Relaxed structures: Ca0.5Pb0.5HfO3/K0.5Na0.5TaO3 on Ca0.5Pb0.5HfO3(001)

Each layer is strained to the substrate's lattice, and an alloy is one ordered cell. In a superlattice, the layers' middles were held while the interfaces relaxed.

Bulk K0.5Na0.5TaO3, strained in its (001) plane, started from a⁻a⁻c⁻ tilts (K0.5Na0.5TaO3), relaxed in r2SCAN:
{"group": "Pmma", "cell": {"a": 7.88, "b": 5.727, "c": 5.727}, "sites": [["K", "2e", 0.25, 0, 0.5], ["Na", "2f", 0.25, 0.5, 0.0004], ["O", "2e", 0.25, 0, 0.0006], ["O", "2f", 0.25, 0.5, 0.4992], ["O", "8l", 0.0003, 0.2521, 0.7521], ["Ta", "2a", 0, 0, 0], ["Ta", "2d", 0, 0.5, 0.5]]}

A superlattice of the two layers (5 Ca, 11 Hf, 7 K, 6 Na, 72 O, 6 Pb and 13 Ta atoms), relaxed in r2SCAN:
120
Lattice="5.727 0 0 0 5.727 0 0 0 47.9" pbc="T T T"
Hf 5.721 0.004 0.015
O 4.06 1.329 0.342
O 4.332 4.2 0.307
O 0.475 0.063 2.035
Pb 5.632 2.766 1.964
O 2.514 3.001 1.991
Ca 2.852 5.514 1.99
O 4.002 1.154 3.65
O 4.485 4.085 3.73
Hf 2.854 2.854 4.047
Hf 5.696 0.004 4.055
O 1.211 1.634 4.388
O 1.687 4.555 4.396
O 5.182 0.004 6.081
Ca 2.809 0.209 6.061
O 3.275 2.63 6.071
Pb 0.048 2.975 6.072
O 1.697 4.557 7.706
O 1.23 1.633 7.773
Hf 0 0 8.105
Hf 2.864 2.864 8.105
O 4.497 4.094 8.438
O 4.03 1.17 8.505
O 0.538 0.004 10.132
Pb 5.669 2.743 10.132
O 2.443 3.095 10.132
Ca 2.904 5.514 10.132
O 4.03 1.17 11.759
O 4.497 4.094 11.825
Hf 0 0 12.158
Hf 2.864 2.864 12.158
O 1.23 1.633 12.491
O 1.697 4.557 12.557
Ca 2.823 0.213 14.184
O 3.284 2.632 14.184
Pb 0.058 2.984 14.184
O 5.189 5.723 14.184
O 1.697 4.563 15.818
O 1.217 1.645 15.887
Hf 5.713 0.009 16.197
Hf 2.872 2.862 16.203
O 4.494 4.098 16.528
O 4.011 1.157 16.592
O 2.474 3.086 18.225
Ca 2.888 5.504 18.207
O 0.511 5.713 18.222
Pb 5.71 2.797 18.279
O 4.017 1.16 19.865
O 4.435 4.107 20.043
Hf 0.002 0.014 20.22
Hf 2.846 2.816 20.246
O 1.162 1.654 20.466
O 1.512 4.388 20.511
Pb 0.131 3.101 22.219
K 2.857 0.06 22.302
O 3.02 2.811 22.356
O 5.557 5.662 22.364
O 1.417 1.427 24.242
O 1.431 4.261 24.208
Ta 5.723 0.16 24.297
Ta 2.91 2.986 24.297
O 4.319 1.449 24.409
O 4.294 4.284 24.396
K 2.855 0.077 26.272
O 2.758 2.841 26.262
Na 0.059 3.143 26.313
O 0.069 5.636 26.262
Ta 0.002 0.155 28.216
O 1.403 1.438 28.249
O 4.312 1.435 28.185
Ta 2.858 3.003 28.216
O 4.292 4.27 28.187
O 1.429 4.275 28.255
K 2.865 0.042 30.188
O 2.884 2.847 30.18
Na 5.723 3.031 30.205
O 5.706 5.674 30.174
Ta 0 0 32.14
O 1.42 1.444 32.139
O 4.308 1.444 32.14
Ta 2.864 2.864 32.14
O 1.419 4.283 32.14
O 4.307 4.283 32.14
O 0.001 0 34.11
K 2.864 0 34.11
Na 0 2.864 34.11
O 2.863 2.863 34.11
Ta 0 0 36.08
O 1.42 1.444 36.08
O 4.308 1.444 36.08
Ta 2.864 2.864 36.08
O 1.419 4.283 36.08
O 4.307 4.283 36.079
O -0.001 0 38.05
K 2.863 0 38.05
Na 0 2.863 38.05
O 2.864 2.864 38.05
Ta 0.009 0.14 40.024
O 1.416 1.433 39.996
O 4.32 1.433 40.035
Ta 2.863 2.989 40.019
O 1.432 4.269 40.002
O 4.298 4.267 40.041
K 2.871 0.08 41.981
O 2.803 2.834 41.989
Na 0.029 3.148 41.958
O 0.067 5.659 41.982
O 4.336 1.447 43.892
Ta 2.899 3.004 43.944
O 4.316 4.272 43.853
Ta 0.011 0.161 43.963
O 1.43 1.445 44.039
O 1.464 4.267 44.016
Na 5.72 3.068 45.754
K 2.871 0.066 45.903
O 3.106 2.876 45.944
O 5.594 5.62 45.873
O 1.261 1.678 47.706
O 1.601 4.435 47.815
Ta 2.784 2.864 47.884
